Relaxed point defects in CdSn4Te5 (I4/m)

Each is one defect in a periodic cell, named by the atoms that it adds and removes. Nearby atoms may have rearranged, and its site needn't be the most stable one. Unless it was free, the lattice is the bulk crystal's, which may come from another functional.

One interstitial H atom (Cd4HSn16Te20), relaxed in r2SCAN+rVV10 with the lattice free:
41
Lattice="0 -9.9209 6.3085 9.9209 0 6.3085 0 9.9208 6.3086" pbc="T T T"
Cd 0.018 -0.02 0.072
Sn 0.988 -2.991 3.155
Te 0.018 -0.02 3.156
Sn 2.988 0.958 3.166
Sn 1.983 -5.973 6.331
Te 0.981 -2.912 6.275
Sn 3.985 -1.985 6.331
Te 7.046 -0.983 6.275
Te 2.927 0.939 6.274
Sn 5.972 1.95 6.339
Sn 1.987 3.947 6.339
Te 0.977 6.991 6.274
Cd 0.018 -0.02 6.38
Te 4.978 4.941 6.604
Cd 4.978 -4.98 9.152
Te 5.935 -7.913 9.425
Te 2.045 -5.937 9.425
Te 7.911 -4.023 9.425
Te 4.021 -2.047 9.425
Te 5.939 2.004 9.429
Te 2.041 3.98 9.429
Te 7.915 5.901 9.429
Te 4.018 7.878 9.429
Sn 0.995 -2.99 9.475
Sn 6.968 -0.997 9.475
Te 0.018 -0.02 9.465
Sn 2.989 0.951 9.463
Sn 8.968 2.951 9.463
Cd 4.978 4.941 9.624
H 4.978 -4.98 11.071
Te 8.979 -7.031 12.582
Sn 7.969 -3.986 12.647
Sn 3.984 -1.989 12.647
Te 7.029 -0.979 12.582
Te 2.91 0.943 12.584
Sn 5.971 1.946 12.64
Te 8.975 2.873 12.584
Te 4.978 4.941 12.567
Sn 7.973 5.934 12.64
Sn 6.968 -0.99 15.772
Sn 8.961 2.951 15.783
